Relaxed crystal structures

KGdThTe6 (Amm2), relaxed in r2SCAN:
{"group": "Amm2", "cell": {"a": 6.255, "b": 4.458, "c": 23.856}, "sites": [["K", "2a", 0, 0, 0], ["Gd", "2a", 0, 0, 0.1842], ["Th", "2b", 0.5, 0, 0.8175], ["Te", "2a", 0, 0, 0.7786], ["Te", "2b", 0.5, 0, 0.2258], ["Te", "4c", 0.222, 0, 0.6057], ["Te", "4c", 0.278, 0, 0.399]]}

KGdThTe6 (Imm2), relaxed in r2SCAN:
{"group": "Imm2", "cell": {"a": 6.248, "b": 4.467, "c": 23.44}, "sites": [["K", "2a", 0, 0, 0], ["Gd", "2b", 0, 0.5, 0.6763], ["Th", "2b", 0, 0.5, 0.3123], ["Te", "2a", 0, 0, 0.7722], ["Te", "2a", 0, 0, 0.2188], ["Te", "4c", 0.2211, 0, 0.597], ["Te", "4c", 0.2224, 0, 0.3948]]}

GdZnSbO (P4/nmm), relaxed in r2SCAN:
{"group": "P4/nmm", "origin": 2, "cell": {"a": 4.099, "c": 9.463}, "sites": [["Gd", "2c", 0.25, 0.25, 0.3875], ["Zn", "2a", 0.75, 0.25, 0], ["Sb", "2c", 0.25, 0.25, 0.8141], ["O", "2b", 0.75, 0.25, 0.5]]}

GdGaO3 (Pnma), relaxed in PBE0:
{"group": "Pnma", "cell": {"a": 5.541, "b": 7.611, "c": 5.321}, "sites": [["Gd", "4c", 0.0605, 0.25, 0.4844], ["Ga", "4a", 0, 0, 0], ["O", "4c", 0.4706, 0.25, 0.597], ["O", "8d", 0.2008, 0.5506, 0.7004]]}
